Relaxed structures from a DFT study of these cases:
- RuO4 adsorbed on a full inhibitor layer of aniline (bound by aniline → C6H6N* + ½ H2; 1.9 per nm²), less one molecule per cell, on bare Ru(0001)
- the reaction RuO4 → RuO3* + O* at a full inhibitor layer of aniline (bound by aniline → C6H6N* + ½ H2; 1.9 per nm²), less one molecule per cell, on bare Ru(0001)
- RuO4 adsorbed on a full inhibitor layer of aniline (bound by aniline → C6H6N* + ½ H2; 1.9 per nm²) on bare Ru(0001)
- the reaction RuO4 → RuO3* + O* at a full inhibitor layer of aniline (bound by aniline → C6H6N* + ½ H2; 1.9 per nm²) on bare Ru(0001)

They can include metastable forms and reference structures, such as a clean host or a free molecule. Learned potentials proposed many of the starting structures, and made any amorphous part.

A slab (C18H18N3O4Ru101), relaxed in r2SCAN+rVV10 with the first 50 atoms held:
144
Lattice="13.485 0 0 -6.7425 11.6784 0 0 0 22.5" pbc="T T F"
Ru 0 1.557 6
Ru 2.697 1.557 6
Ru 5.394 1.557 6
Ru 8.091 1.557 6
Ru 10.788 1.557 6
Ru -1.349 3.893 6
Ru 1.348 3.893 6
Ru 4.045 3.893 6
Ru 6.742 3.893 6
Ru 9.439 3.893 6
Ru -2.697 6.229 6
Ru 0 6.229 6
Ru 2.697 6.229 6
Ru 5.394 6.229 6
Ru 8.091 6.229 6
Ru -4.046 8.564 6
Ru -1.349 8.564 6
Ru 1.348 8.564 6
Ru 4.045 8.564 6
Ru 6.742 8.564 6
Ru -5.394 10.9 6
Ru -2.697 10.9 6
Ru 0 10.9 6
Ru 2.697 10.9 6
Ru 5.394 10.9 6
Ru 1.348 0.779 8.126
Ru 4.045 0.779 8.126
Ru 6.742 0.779 8.126
Ru 9.439 0.779 8.126
Ru 12.136 0.779 8.126
Ru 0 3.114 8.126
Ru 2.697 3.114 8.126
Ru 5.394 3.114 8.126
Ru 8.091 3.114 8.126
Ru 10.788 3.114 8.126
Ru -1.349 5.45 8.126
Ru 1.348 5.45 8.126
Ru 4.045 5.45 8.126
Ru 6.742 5.45 8.126
Ru 9.439 5.45 8.126
Ru -2.697 7.786 8.126
Ru 0 7.786 8.126
Ru 2.697 7.786 8.126
Ru 5.394 7.786 8.126
Ru 8.091 7.786 8.126
Ru -4.046 10.121 8.126
Ru -1.349 10.121 8.126
Ru 1.348 10.121 8.126
Ru 4.045 10.121 8.126
Ru 6.742 10.121 8.126
Ru -1.348 3.891 10.24
Ru 1.347 3.9 10.247
Ru 6.747 3.884 10.246
Ru 9.446 3.898 10.247
Ru 5.399 6.221 10.221
Ru -1.349 8.558 10.237
Ru 1.347 8.569 10.246
Ru 4.05 8.556 10.229
Ru -5.39 10.894 10.249
Ru -2.694 10.901 10.227
Ru 2.697 10.914 10.248
Ru 5.395 10.905 10.248
Ru 5.392 1.547 10.254
Ru -0.013 1.557 10.257
Ru 2.686 1.563 10.253
Ru 8.094 1.553 10.252
Ru 10.799 1.567 10.264
Ru 4.053 3.892 10.25
Ru -2.705 6.233 10.26
Ru 0.005 6.212 10.261
Ru 2.696 6.224 10.263
Ru 8.085 6.235 10.272
Ru -4.042 8.565 10.262
Ru 6.755 8.564 10.253
Ru -0.003 10.902 10.266
Ru 1.358 0.799 12.281
Ru 4.028 0.832 12.311
Ru 6.748 0.809 12.325
Ru 2.7 3.13 12.271
Ru 5.409 3.114 12.285
Ru 8.121 3.105 12.268
Ru 10.808 3.131 12.345
Ru 4.059 5.433 12.322
Ru 6.785 5.396 12.334
Ru -1.363 5.507 12.336
Ru 9.452 5.459 12.288
Ru -2.68 7.796 12.281
Ru 0.027 7.808 12.261
Ru 2.672 7.8 12.265
Ru 5.405 7.785 12.298
Ru -4.04 10.132 12.315
Ru 1.362 10.092 12.281
Ru 4.007 10.06 12.303
Ru 6.712 10.148 12.324
Ru 12.207 0.716 12.389
Ru 9.418 0.791 12.353
Ru 0.041 3.1 12.365
Ru 1.368 5.492 12.351
Ru 8.12 7.791 12.353
Ru -1.328 10.086 12.361
O 6.185 11.289 13.975
O 3.754 9.849 14.211
O 9.497 0.611 14.272
C 2.948 0.034 14.413
C 5.447 0.117 14.432
C 4.164 0.796 14.445
N 6.575 0.881 14.433
C -2.378 4.692 14.45
C 5.585 4.776 14.43
C 4.371 6.912 14.425
C 6.861 6.915 14.442
C 5.606 7.641 14.434
C -0.906 2.73 14.531
C 11.239 3.266 14.497
C 0.242 3.552 14.501
C 0.097 4.992 14.457
C 4.337 5.483 14.477
C 6.838 5.468 14.489
C -1.235 5.558 14.49
N 1.232 5.728 14.486
N 8.016 7.635 14.485
C -2.518 9.619 14.458
C -3.793 10.283 14.47
C -1.279 10.341 14.505
H 2.02 0.54 14.688
H 5.596 3.715 14.694
H 10.142 5.119 14.724
H 1.016 6.712 14.66
H 8.791 7.023 14.741
H 3.473 7.461 14.7
H -2.507 8.568 14.749
H 7.405 0.377 14.75
H 5.62 8.648 14.83
Ru 4.37 11.511 14.79
H -0.759 1.726 14.9
H 4.151 1.801 14.855
H 10.438 2.679 14.936
H 1.183 3.181 14.896
H 7.706 4.948 14.885
H 3.446 5.006 14.869
H -1.343 6.567 14.876
H -4.657 9.753 14.856
H -0.391 9.867 14.913
O 11.542 0.155 16.398

A slab (C18H18N3O4Ru101), relaxed in r2SCAN+rVV10 with the first 50 atoms held:
144
Lattice="13.485 0 0 -6.7425 11.6784 0 0 0 22.5" pbc="T T F"
Ru 0 1.557 6
Ru 2.697 1.557 6
Ru 5.394 1.557 6
Ru 8.091 1.557 6
Ru 10.788 1.557 6
Ru -1.349 3.893 6
Ru 1.348 3.893 6
Ru 4.045 3.893 6
Ru 6.742 3.893 6
Ru 9.439 3.893 6
Ru -2.697 6.229 6
Ru 0 6.229 6
Ru 2.697 6.229 6
Ru 5.394 6.229 6
Ru 8.091 6.229 6
Ru -4.046 8.564 6
Ru -1.349 8.564 6
Ru 1.348 8.564 6
Ru 4.045 8.564 6
Ru 6.742 8.564 6
Ru -5.394 10.9 6
Ru -2.697 10.9 6
Ru 0 10.9 6
Ru 2.697 10.9 6
Ru 5.394 10.9 6
Ru 1.348 0.779 8.126
Ru 4.045 0.779 8.126
Ru 6.742 0.779 8.126
Ru 9.439 0.779 8.126
Ru 12.136 0.779 8.126
Ru 0 3.114 8.126
Ru 2.697 3.114 8.126
Ru 5.394 3.114 8.126
Ru 8.091 3.114 8.126
Ru 10.788 3.114 8.126
Ru -1.349 5.45 8.126
Ru 1.348 5.45 8.126
Ru 4.045 5.45 8.126
Ru 6.742 5.45 8.126
Ru 9.439 5.45 8.126
Ru -2.697 7.786 8.126
Ru 0 7.786 8.126
Ru 2.697 7.786 8.126
Ru 5.394 7.786 8.126
Ru 8.091 7.786 8.126
Ru -4.046 10.121 8.126
Ru -1.349 10.121 8.126
Ru 1.348 10.121 8.126
Ru 4.045 10.121 8.126
Ru 6.742 10.121 8.126
Ru 2.695 1.57 10.234
Ru 8.089 1.55 10.248
Ru -1.346 3.898 10.225
Ru 1.348 3.905 10.248
Ru 4.056 3.897 10.249
Ru 6.75 3.884 10.249
Ru 5.399 6.216 10.216
Ru -1.348 8.555 10.236
Ru -5.385 10.894 10.246
Ru -2.7 10.899 10.218
Ru 5.411 10.9 10.227
Ru 5.395 1.549 10.251
Ru 10.793 1.547 10.277
Ru -0.008 1.563 10.25
Ru 9.442 3.894 10.254
Ru -2.706 6.232 10.261
Ru 0.003 6.214 10.273
Ru 2.698 6.233 10.272
Ru 8.085 6.232 10.273
Ru -4.042 8.561 10.256
Ru 1.351 8.571 10.26
Ru 4.051 8.579 10.261
Ru 6.754 8.563 10.253
Ru 0.004 10.905 10.27
Ru 2.715 10.903 10.281
Ru 1.388 0.807 12.281
Ru 4.02 0.833 12.3
Ru 6.733 0.808 12.339
Ru 12.175 0.796 12.317
Ru 0.032 3.088 12.319
Ru 2.7 3.129 12.262
Ru 5.411 3.114 12.286
Ru 8.117 3.097 12.27
Ru 10.796 3.107 12.325
Ru 4.057 5.44 12.324
Ru 6.784 5.39 12.342
Ru -1.371 5.5 12.346
Ru 9.45 5.457 12.296
Ru -2.687 7.789 12.285
Ru 0.009 7.787 12.277
Ru 2.686 7.803 12.292
Ru 5.404 7.763 12.298
Ru -4.067 10.122 12.321
Ru -1.36 10.102 12.315
Ru 1.325 10.076 12.34
Ru 6.777 10.119 12.309
Ru 9.418 0.814 12.383
Ru 1.363 5.459 12.353
Ru 8.106 7.796 12.351
Ru 4.066 10.082 12.413
O 5.505 10.931 13.587
O 1.292 9.855 14.322
C 2.818 0.126 14.373
C 5.315 0.088 14.415
O 9.584 0.644 14.357
C 4.07 0.831 14.43
N 6.48 0.802 14.438
C -2.474 4.743 14.425
C 5.611 4.731 14.43
C 0.014 4.776 14.446
C 4.34 6.831 14.441
C 6.825 6.908 14.443
C 5.553 7.601 14.431
C -1.24 2.621 14.486
C 0.009 3.323 14.467
C 10.993 3.308 14.489
N 1.214 5.418 14.488
C 4.343 5.405 14.485
C -1.248 5.485 14.494
C 6.843 5.46 14.495
N 7.966 7.654 14.482
C -2.761 9.653 14.455
C -1.485 10.311 14.465
C -3.99 10.374 14.474
H 1.912 0.683 14.637
Ru 2.966 10.52 14.644
H 5.65 3.671 14.693
H 10.092 5.265 14.699
H 3.431 7.349 14.742
H -2.792 8.603 14.747
H 7.254 0.226 14.768
H 12.242 1.579 14.793
H 4.1 1.836 14.838
H 1.078 6.393 14.759
H 8.749 7.059 14.753
H 5.528 8.603 14.849
H -4.884 9.886 14.846
H 10.126 2.792 14.885
H 0.888 2.854 14.897
H 3.464 4.896 14.86
H 7.725 4.967 14.893
H -1.249 6.492 14.9
H -0.624 9.797 14.875
O 3.914 9.751 15.813

A slab (C18H18N3O4Ru101), relaxed in r2SCAN+rVV10 with the first 50 atoms held:
144
Lattice="13.485 0 0 -6.7425 11.6784 0 0 0 22.5" pbc="T T F"
Ru 0 1.557 6
Ru 2.697 1.557 6
Ru 5.394 1.557 6
Ru 8.091 1.557 6
Ru 10.788 1.557 6
Ru -1.349 3.893 6
Ru 1.348 3.893 6
Ru 4.045 3.893 6
Ru 6.742 3.893 6
Ru 9.439 3.893 6
Ru -2.697 6.229 6
Ru 0 6.229 6
Ru 2.697 6.229 6
Ru 5.394 6.229 6
Ru 8.091 6.229 6
Ru -4.046 8.564 6
Ru -1.349 8.564 6
Ru 1.348 8.564 6
Ru 4.045 8.564 6
Ru 6.742 8.564 6
Ru -5.394 10.9 6
Ru -2.697 10.9 6
Ru 0 10.9 6
Ru 2.697 10.9 6
Ru 5.394 10.9 6
Ru 1.348 0.779 8.126
Ru 4.045 0.779 8.126
Ru 6.742 0.779 8.126
Ru 9.439 0.779 8.126
Ru 12.136 0.779 8.126
Ru 0 3.114 8.126
Ru 2.697 3.114 8.126
Ru 5.394 3.114 8.126
Ru 8.091 3.114 8.126
Ru 10.788 3.114 8.126
Ru -1.349 5.45 8.126
Ru 1.348 5.45 8.126
Ru 4.045 5.45 8.126
Ru 6.742 5.45 8.126
Ru 9.439 5.45 8.126
Ru -2.697 7.786 8.126
Ru 0 7.786 8.126
Ru 2.697 7.786 8.126
Ru 5.394 7.786 8.126
Ru 8.091 7.786 8.126
Ru -4.046 10.121 8.126
Ru -1.349 10.121 8.126
Ru 1.348 10.121 8.126
Ru 4.045 10.121 8.126
Ru 6.742 10.121 8.126
Ru 8.089 1.55 10.248
Ru 2.694 1.57 10.234
Ru -1.346 3.898 10.225
Ru 1.348 3.905 10.248
Ru 4.056 3.897 10.249
Ru 6.75 3.884 10.249
Ru 5.399 6.216 10.216
Ru -1.348 8.555 10.236
Ru -5.385 10.894 10.246
Ru -2.7 10.899 10.218
Ru 5.411 10.9 10.226
Ru 5.395 1.549 10.251
Ru 10.792 1.547 10.278
Ru -0.008 1.563 10.25
Ru 9.442 3.894 10.253
Ru -2.706 6.232 10.261
Ru 0.003 6.214 10.273
Ru 2.698 6.234 10.272
Ru 8.084 6.231 10.273
Ru -4.042 8.561 10.256
Ru 1.351 8.571 10.26
Ru 4.051 8.579 10.262
Ru 6.754 8.563 10.252
Ru 0.004 10.905 10.27
Ru 2.715 10.903 10.281
Ru 1.388 0.807 12.281
Ru 4.02 0.833 12.299
Ru 6.732 0.808 12.339
Ru 12.175 0.795 12.317
Ru 0.032 3.087 12.32
Ru 2.7 3.129 12.262
Ru 5.411 3.114 12.286
Ru 8.117 3.097 12.27
Ru 10.795 3.107 12.325
Ru 4.057 5.44 12.324
Ru 6.784 5.39 12.342
Ru -1.371 5.5 12.346
Ru 9.45 5.457 12.296
Ru -2.687 7.788 12.285
Ru 0.009 7.787 12.277
Ru 2.686 7.803 12.292
Ru 5.405 7.763 12.298
Ru -4.068 10.122 12.321
Ru -1.361 10.102 12.315
Ru 1.325 10.076 12.341
Ru 6.777 10.119 12.308
Ru 9.418 0.812 12.385
Ru 1.363 5.46 12.354
Ru 8.106 7.795 12.351
Ru 4.067 10.083 12.413
O 5.508 10.931 13.586
O 1.29 9.857 14.322
C 2.815 0.127 14.373
C 5.312 0.089 14.415
O 9.581 0.642 14.359
C 4.068 0.831 14.429
N 6.478 0.802 14.438
C -2.473 4.737 14.425
C 5.61 4.732 14.431
C 0.015 4.778 14.446
C 4.34 6.832 14.441
C 6.826 6.908 14.443
C 5.553 7.602 14.431
C -1.232 2.618 14.486
C 0.014 3.325 14.468
C 10.998 3.302 14.489
N 1.213 5.423 14.488
C 4.343 5.406 14.485
C -1.25 5.483 14.494
C 6.843 5.461 14.495
N 7.967 7.654 14.482
C -2.765 9.654 14.456
C -1.488 10.312 14.465
C -3.994 10.376 14.474
H 1.91 0.685 14.636
Ru 2.964 10.519 14.647
H 5.649 3.671 14.693
H 10.092 5.257 14.699
H 3.431 7.35 14.743
H -2.796 8.604 14.747
H 7.252 0.226 14.768
H 12.253 1.577 14.793
H 4.098 1.836 14.837
H 1.074 6.398 14.758
H 8.749 7.058 14.753
H 5.529 8.603 14.849
H -4.887 9.888 14.845
H 10.133 2.784 14.885
H 0.895 2.859 14.897
H 3.463 4.897 14.861
H 7.724 4.967 14.893
H -1.253 6.49 14.9
H -0.626 9.797 14.874
O 3.914 9.75 15.815

A slab (C12H12N2O4Ru101), relaxed in r2SCAN+rVV10 with the first 50 atoms held:
131
Lattice="13.485 0 0 -6.7425 11.6784 0 0 0 22.5" pbc="T T F"
Ru 0 1.557 6
Ru 2.697 1.557 6
Ru 5.394 1.557 6
Ru 8.091 1.557 6
Ru 10.788 1.557 6
Ru -1.349 3.893 6
Ru 1.348 3.893 6
Ru 4.045 3.893 6
Ru 6.742 3.893 6
Ru 9.439 3.893 6
Ru -2.697 6.229 6
Ru 0 6.229 6
Ru 2.697 6.229 6
Ru 5.394 6.229 6
Ru 8.091 6.229 6
Ru -4.046 8.564 6
Ru -1.349 8.564 6
Ru 1.348 8.564 6
Ru 4.045 8.564 6
Ru 6.742 8.564 6
Ru -5.394 10.9 6
Ru -2.697 10.9 6
Ru 0 10.9 6
Ru 2.697 10.9 6
Ru 5.394 10.9 6
Ru 1.348 0.779 8.126
Ru 4.045 0.779 8.126
Ru 6.742 0.779 8.126
Ru 9.439 0.779 8.126
Ru 12.136 0.779 8.126
Ru 0 3.114 8.126
Ru 2.697 3.114 8.126
Ru 5.394 3.114 8.126
Ru 8.091 3.114 8.126
Ru 10.788 3.114 8.126
Ru -1.349 5.45 8.126
Ru 1.348 5.45 8.126
Ru 4.045 5.45 8.126
Ru 6.742 5.45 8.126
Ru 9.439 5.45 8.126
Ru -2.697 7.786 8.126
Ru 0 7.786 8.126
Ru 2.697 7.786 8.126
Ru 5.394 7.786 8.126
Ru 8.091 7.786 8.126
Ru -4.046 10.121 8.126
Ru -1.349 10.121 8.126
Ru 1.348 10.121 8.126
Ru 4.045 10.121 8.126
Ru 6.742 10.121 8.126
Ru 10.796 1.552 10.242
Ru -1.344 3.894 10.249
Ru 1.347 3.901 10.248
Ru 4.049 3.893 10.245
Ru 6.749 3.887 10.248
Ru 5.394 6.225 10.225
Ru 4.045 8.567 10.249
Ru -5.393 10.903 10.249
Ru -2.696 10.896 10.228
Ru 2.703 10.909 10.245
Ru 5.391 10.901 10.243
Ru 5.389 1.55 10.254
Ru -0.007 1.562 10.26
Ru 2.686 1.56 10.251
Ru 8.096 1.551 10.262
Ru 9.445 3.897 10.254
Ru -2.694 6.233 10.263
Ru 0.005 6.227 10.257
Ru 2.699 6.235 10.259
Ru 8.088 6.235 10.262
Ru -4.039 8.561 10.262
Ru -1.349 8.554 10.25
Ru 1.347 8.564 10.254
Ru 6.749 8.559 10.254
Ru -0.002 10.898 10.265
Ru 1.34 0.819 12.296
Ru 4.022 0.825 12.306
Ru 6.736 0.813 12.317
Ru 9.435 0.8 12.348
Ru 12.173 0.788 12.348
Ru 0.034 3.141 12.296
Ru 2.654 3.14 12.274
Ru 5.39 3.113 12.285
Ru 8.129 3.122 12.278
Ru 10.796 3.145 12.284
Ru 1.32 5.447 12.301
Ru 4.033 5.434 12.339
Ru 6.775 5.409 12.326
Ru 9.488 5.433 12.289
Ru -1.338 5.456 12.31
Ru -2.657 7.74 12.303
Ru 0.031 7.751 12.295
Ru 2.654 7.791 12.297
Ru 5.397 7.798 12.308
Ru -4.05 10.13 12.324
Ru 1.367 10.089 12.282
Ru 6.749 10.127 12.275
Ru 8.124 7.78 12.357
Ru -1.32 10.079 12.36
Ru 4.039 10.117 12.351
O 12.3 0.799 14.294
O 9.419 0.921 14.303
O 3.9 10.089 14.298
C 5.431 0.137 14.424
C 4.133 0.782 14.439
N 6.534 0.937 14.408
C 5.471 4.841 14.446
C 6.833 6.926 14.441
C 4.342 7.025 14.426
C 5.606 7.7 14.441
C -3.806 11.669 14.417
C 6.756 5.48 14.484
C 4.253 5.594 14.493
N 8.011 7.605 14.48
C -2.466 9.609 14.467
C -3.76 10.241 14.475
C -1.251 10.363 14.507
H 2 0.481 14.693
H 5.44 3.784 14.718
H 8.769 6.972 14.738
H 3.466 7.613 14.702
H 7.382 0.486 14.755
H 4.091 1.789 14.841
H -2.419 8.558 14.755
H 5.656 8.707 14.836
H 7.604 4.93 14.88
H 3.364 5.14 14.915
H -4.603 9.683 14.869
H -0.348 9.912 14.909
Ru 10.827 0.054 15.126
O 10.859 0.026 16.805

A slab (C12H12N2O4Ru101), relaxed in r2SCAN+rVV10 with the first 50 atoms held:
131
Lattice="13.485 0 0 -6.7425 11.6784 0 0 0 22.5" pbc="T T F"
Ru 0 1.557 6
Ru 2.697 1.557 6
Ru 5.394 1.557 6
Ru 8.091 1.557 6
Ru 10.788 1.557 6
Ru -1.349 3.893 6
Ru 1.348 3.893 6
Ru 4.045 3.893 6
Ru 6.742 3.893 6
Ru 9.439 3.893 6
Ru -2.697 6.229 6
Ru 0 6.229 6
Ru 2.697 6.229 6
Ru 5.394 6.229 6
Ru 8.091 6.229 6
Ru -4.046 8.564 6
Ru -1.349 8.564 6
Ru 1.348 8.564 6
Ru 4.045 8.564 6
Ru 6.742 8.564 6
Ru -5.394 10.9 6
Ru -2.697 10.9 6
Ru 0 10.9 6
Ru 2.697 10.9 6
Ru 5.394 10.9 6
Ru 1.348 0.779 8.126
Ru 4.045 0.779 8.126
Ru 6.742 0.779 8.126
Ru 9.439 0.779 8.126
Ru 12.136 0.779 8.126
Ru 0 3.114 8.126
Ru 2.697 3.114 8.126
Ru 5.394 3.114 8.126
Ru 8.091 3.114 8.126
Ru 10.788 3.114 8.126
Ru -1.349 5.45 8.126
Ru 1.348 5.45 8.126
Ru 4.045 5.45 8.126
Ru 6.742 5.45 8.126
Ru 9.439 5.45 8.126
Ru -2.697 7.786 8.126
Ru 0 7.786 8.126
Ru 2.697 7.786 8.126
Ru 5.394 7.786 8.126
Ru 8.091 7.786 8.126
Ru -4.046 10.121 8.126
Ru -1.349 10.121 8.126
Ru 1.348 10.121 8.126
Ru 4.045 10.121 8.126
Ru 6.742 10.121 8.126
Ru 0.008 1.583 10.243
Ru 10.783 1.577 10.238
Ru -1.348 3.911 10.241
Ru 6.742 3.886 10.248
Ru 5.391 6.232 10.227
Ru -1.347 8.564 10.244
Ru 4.036 8.557 10.244
Ru -2.696 10.903 10.231
Ru 5.393 10.862 10.179
Ru 8.101 1.547 10.27
Ru 2.687 1.552 10.257
Ru 5.396 1.552 10.263
Ru 1.34 3.902 10.252
Ru 4.052 3.893 10.251
Ru 9.453 3.897 10.266
Ru -2.688 6.235 10.275
Ru 0 6.232 10.265
Ru 2.705 6.237 10.251
Ru 8.081 6.24 10.262
Ru -4.045 8.573 10.265
Ru 1.349 8.572 10.255
Ru 6.751 8.551 10.252
Ru -5.387 10.919 10.267
Ru 0.003 10.904 10.26
Ru 2.698 10.916 10.258
Ru 12.143 0.681 12.204
Ru 4.042 0.826 12.325
Ru 6.764 0.793 12.349
Ru 2.685 3.15 12.271
Ru 5.389 3.119 12.289
Ru 8.107 3.125 12.276
Ru 4.03 5.442 12.342
Ru 6.769 5.417 12.329
Ru 1.371 5.473 12.288
Ru 9.436 5.462 12.283
Ru -2.656 7.75 12.305
Ru 0.031 7.752 12.296
Ru 2.648 7.822 12.309
Ru 5.381 7.832 12.325
Ru -4.05 10.146 12.332
Ru -1.317 10.089 12.345
Ru 1.398 10.12 12.288
Ru 4.04 10.13 12.274
Ru 6.727 10.127 12.27
Ru 9.497 0.819 12.389
Ru 1.276 0.856 12.371
Ru 0.068 3.099 12.438
Ru 10.722 3.098 12.436
Ru -1.34 5.563 12.368
Ru 8.122 7.789 12.357
O -1.349 4.027 13.55
O 0.365 1.901 14.096
O 10.364 1.873 14.068
C 5.484 0.058 14.444
C 5.46 4.898 14.448
C 6.816 6.992 14.444
C 4.33 7.085 14.435
C -2.501 9.575 14.441
C 2.988 0.008 14.482
C 4.21 0.752 14.467
N 6.619 0.812 14.468
Ru 12.111 1.143 14.479
C 6.742 5.543 14.483
C 4.241 5.65 14.491
N 8.002 7.656 14.481
C 5.588 7.77 14.462
C -3.765 10.258 14.489
C -1.256 10.284 14.494
H 5.429 3.844 14.729
H 8.751 7.014 14.746
H 3.442 7.654 14.711
H -2.488 8.516 14.709
H 7.424 0.268 14.776
H 2.087 0.528 14.793
H 4.215 1.755 14.88
H 7.59 5 14.892
H 3.356 5.198 14.925
H 5.645 8.778 14.866
H -4.625 9.723 14.878
H -0.373 9.786 14.884
O 5.417 11.445 15.469

A slab (C12H12N2O4Ru101, net moment 0.7 μB), relaxed in r2SCAN+rVV10 with the first 50 atoms held:
131
Lattice="13.485 0 0 -6.7425 11.6784 0 0 0 22.5" pbc="T T F"
Ru 0 1.557 6
Ru 2.697 1.557 6
Ru 5.394 1.557 6
Ru 8.091 1.557 6
Ru 10.788 1.557 6
Ru -1.349 3.893 6
Ru 1.348 3.893 6
Ru 4.045 3.893 6
Ru 6.742 3.893 6
Ru 9.439 3.893 6
Ru -2.697 6.229 6
Ru 0 6.229 6
Ru 2.697 6.229 6
Ru 5.394 6.229 6
Ru 8.091 6.229 6
Ru -4.046 8.564 6
Ru -1.349 8.564 6
Ru 1.348 8.564 6
Ru 4.045 8.564 6
Ru 6.742 8.564 6
Ru -5.394 10.9 6
Ru -2.697 10.9 6
Ru 0 10.9 6
Ru 2.697 10.9 6
Ru 5.394 10.9 6
Ru 1.348 0.779 8.126
Ru 4.045 0.779 8.126
Ru 6.742 0.779 8.126
Ru 9.439 0.779 8.126
Ru 12.136 0.779 8.126
Ru 0 3.114 8.126
Ru 2.697 3.114 8.126
Ru 5.394 3.114 8.126
Ru 8.091 3.114 8.126
Ru 10.788 3.114 8.126
Ru -1.349 5.45 8.126
Ru 1.348 5.45 8.126
Ru 4.045 5.45 8.126
Ru 6.742 5.45 8.126
Ru 9.439 5.45 8.126
Ru -2.697 7.786 8.126
Ru 0 7.786 8.126
Ru 2.697 7.786 8.126
Ru 5.394 7.786 8.126
Ru 8.091 7.786 8.126
Ru -4.046 10.121 8.126
Ru -1.349 10.121 8.126
Ru 1.348 10.121 8.126
Ru 4.045 10.121 8.126
Ru 6.742 10.121 8.126
Ru 0.011 1.584 10.241
Ru 10.779 1.578 10.236
Ru -1.348 3.91 10.24
Ru 6.741 3.886 10.248
Ru 5.39 6.231 10.227
Ru -1.348 8.564 10.244
Ru 4.035 8.557 10.244
Ru -2.696 10.902 10.231
Ru 5.393 10.861 10.184
Ru 8.101 1.545 10.27
Ru 2.686 1.551 10.256
Ru 5.395 1.552 10.262
Ru 1.339 3.901 10.252
Ru 4.051 3.893 10.252
Ru 9.453 3.897 10.266
Ru -2.688 6.235 10.275
Ru -0.001 6.232 10.265
Ru 2.705 6.236 10.25
Ru 8.081 6.239 10.262
Ru -4.045 8.572 10.266
Ru 1.349 8.572 10.256
Ru 6.75 8.551 10.253
Ru -5.385 10.918 10.266
Ru 0.002 10.903 10.26
Ru 2.696 10.916 10.257
Ru 12.141 0.68 12.198
Ru 4.042 0.825 12.323
Ru 6.763 0.792 12.348
Ru 2.684 3.148 12.271
Ru 5.389 3.117 12.289
Ru 8.108 3.124 12.276
Ru 4.03 5.442 12.342
Ru 6.769 5.416 12.328
Ru 1.371 5.472 12.288
Ru 9.435 5.461 12.283
Ru -2.656 7.748 12.306
Ru 0.031 7.752 12.296
Ru 2.648 7.82 12.308
Ru 5.381 7.832 12.326
Ru -4.05 10.145 12.332
Ru -1.316 10.089 12.344
Ru 1.397 10.119 12.287
Ru 4.04 10.131 12.273
Ru 6.727 10.129 12.269
Ru 9.5 0.818 12.386
Ru 1.271 0.855 12.369
Ru 0.067 3.097 12.437
Ru 10.722 3.096 12.436
Ru -1.34 5.562 12.368
Ru 8.121 7.788 12.357
O -1.349 4.025 13.55
O 0.373 1.894 14.092
O 10.354 1.866 14.066
C 5.481 0.055 14.443
C 6.81 6.986 14.444
C 4.324 7.077 14.436
C -2.499 9.569 14.443
C 4.205 0.746 14.465
N 6.614 0.811 14.465
Ru 12.11 1.161 14.51
C 5.455 4.892 14.451
C 6.736 5.537 14.482
C 4.236 5.643 14.493
N 7.996 7.652 14.481
C 5.582 7.763 14.462
C -3.764 10.249 14.491
C -1.256 10.281 14.494
C -3.758 11.676 14.483
H 5.425 3.838 14.73
H 8.745 7.011 14.746
H 3.435 7.646 14.712
H -2.484 8.51 14.71
H 7.421 0.269 14.775
H 2.083 0.517 14.793
H 4.208 1.748 14.879
H 7.585 4.995 14.89
H 3.349 5.189 14.92
H 5.638 8.77 14.869
H -4.625 9.711 14.875
H -0.371 9.785 14.88
O 5.409 11.479 15.515
